Relaxed structures from a DFT study of Ga on Zn's site next to N on O's site in InGaZnO4 (P2/m)

They can include metastable forms and reference structures, such as a clean host or a free molecule. Learned potentials proposed many of the starting structures, and made any amorphous part.

A periodic cell (Ga25In24NO95Zn23), relaxed in r2SCAN:
168
Lattice="-9.5138 3.2959 -8.5977 -2.0024 -9.8877 8.5977 -7.7605 6.5918 8.5977" pbc="T T T"
O -11.456 4.924 -5.431
O -8.625 3.286 -5.32
In -7.637 1.652 -4.29
In -10.509 3.302 -4.263
In -10.508 0.002 -4.193
O -6.658 0.004 -3.285
O -12.421 3.303 -3.275
O -9.554 -1.663 -3.135
O -9.552 1.664 -3.137
Zn -12.459 0.001 -1.264
Zn -6.696 0.008 -1.306
Zn -12.453 3.304 -1.294
Zn -6.705 3.3 -1.305
Zn -12.452 6.592 -1.317
Ga -9.561 -1.651 -1.194
Ga -9.56 1.657 -1.191
Ga -3.816 1.652 -1.239
Ga -9.564 4.945 -1.219
Ga -15.329 8.241 -1.238
O -10.481 -3.304 -1.017
O -10.474 0.002 -1.027
O -4.721 0.001 -1.028
O -10.481 3.303 -1.026
O -7.704 -1.647 -0.907
O -13.485 1.658 -0.914
O -7.709 1.65 -0.906
O -13.483 4.951 -0.925
O -9.552 -4.963 0.927
O -9.55 -1.65 0.926
O -3.725 -1.639 0.87
O -9.555 1.654 0.929
O -3.803 1.652 0.928
O -9.558 4.944 0.927
O -15.332 4.981 0.889
O -15.321 8.201 0.894
O -12.556 -3.31 1.027
O -6.767 -3.304 1.032
O -12.553 -0.001 1.023
O -1.062 -0.04 0.99
O -12.547 3.305 1.04
O -6.8 3.303 1.047
O -12.547 6.595 1.028
O -6.786 0.007 1.054
Ga -7.697 -4.948 1.219
Ga -13.47 -1.657 1.223
Ga -7.69 -1.654 1.222
Ga -13.476 1.655 1.215
Ga -13.48 4.956 1.21
Zn -10.585 -6.62 1.292
Zn -10.575 -3.31 1.298
Zn -4.77 -3.298 1.276
Ga -1.905 -1.705 1.341
Zn -10.571 0.003 1.327
Zn -4.796 -0.017 1.29
Ga -7.705 1.654 1.259
Zn -10.569 3.303 1.351
Zn -16.411 6.593 1.358
O -13.485 1.646 3.149
O -13.496 4.95 3.149
O -7.705 -4.948 3.163
O -13.469 -1.655 3.162
O -7.703 -1.66 3.159
O -1.942 -1.664 3.241
O -7.727 1.664 3.203
O -7.731 4.929 3.204
O -13.48 8.247 3.159
O -10.618 -3.301 3.278
O -4.832 -3.296 3.269
O -10.611 0.009 3.299
O -4.844 -0.02 3.276
O -16.392 3.309 3.277
O -10.582 3.297 3.332
O -4.866 3.293 3.294
O -16.393 6.594 3.333
O -10.612 6.584 3.299
In -6.76 -6.591 4.289
In -9.638 -4.948 4.284
In -3.887 -4.939 4.329
In -12.517 -3.3 4.292
In -6.754 -3.299 4.276
In -9.638 -1.656 4.286
In -3.885 -1.651 4.33
In -15.4 -1.649 4.291
In -12.528 -0.005 4.281
In -6.756 -0.005 4.275
In -3.878 1.642 4.285
In -15.404 1.65 4.282
In -12.534 3.298 4.258
In -6.76 3.296 4.337
In -15.4 4.944 4.305
In -12.53 6.597 4.275
In -9.648 1.643 4.39
In -9.649 4.951 4.391
O -8.662 -6.588 5.307
O -2.911 -6.594 5.322
O -14.417 -3.301 5.299
O -8.657 -3.304 5.296
O -14.427 -0.001 5.298
O -8.642 -0.039 5.297
O -14.431 3.293 5.299
O -5.815 -8.233 5.416
O -11.559 -4.939 5.429
O -5.816 -4.939 5.426
O -2.92 -3.295 5.353
O -11.57 -1.652 5.418
O -5.813 -1.658 5.424
O -17.322 1.644 5.427
O -11.637 1.649 5.396
O -5.795 1.625 5.415
O -8.645 3.296 5.412
O -11.639 4.946 5.396
Zn -2.947 -6.598 7.302
Zn -8.708 -3.302 7.276
Zn -14.459 -0.002 7.278
Zn -8.703 -0.013 7.288
Ga -11.575 1.647 7.343
Zn -14.456 3.294 7.279
Ga -11.574 4.944 7.344
Zn -8.7 6.604 7.287
Ga -5.821 -4.943 7.372
Ga -11.574 -1.652 7.36
Ga -5.821 -1.646 7.368
Ga -17.325 1.642 7.37
Ga -5.818 1.646 7.359
O -9.711 1.674 7.366
Ga -8.73 3.296 7.41
O -6.773 3.296 7.423
O -9.71 4.919 7.364
O -6.732 -6.591 7.566
O -12.484 -3.298 7.564
O -6.735 -3.295 7.575
O -18.244 -0.001 7.574
O -12.482 -0.001 7.559
O -6.731 0.001 7.563
O -12.484 3.296 7.575
O -3.973 -8.244 7.674
O -3.972 -4.95 7.68
O -9.719 -4.942 7.679
O -15.482 -1.652 7.66
O -9.724 -1.656 7.672
O -15.476 1.649 7.672
N -8.782 3.296 9.413
O -5.808 -4.943 9.522
O -11.565 -1.648 9.52
O -5.817 -1.63 9.516
O -11.487 1.635 9.467
O -14.547 -0.006 9.617
O -8.827 0.04 9.579
O -8.812 -3.292 9.651
Ga -3.957 -8.262 9.82
Ga -15.473 -1.651 9.812
Ga -9.715 -1.629 9.816
Zn -6.827 -6.592 9.911
Ga -9.718 -4.942 9.857
Zn -12.576 -3.297 9.917
Zn -6.829 -3.288 9.891
Zn -12.562 0.016 9.887
Zn -6.838 0.029 9.89
Ga -9.667 1.705 9.936
O -9.705 -1.617 11.757
O -9.704 1.668 11.837
O -6.861 -3.293 11.872
O -12.613 0.02 11.874
In -8.764 -3.29 12.869
In -11.643 -1.638 12.876
In -8.76 -0.003 12.93
O -10.645 -3.252 13.893
O -7.804 -4.923 14.014
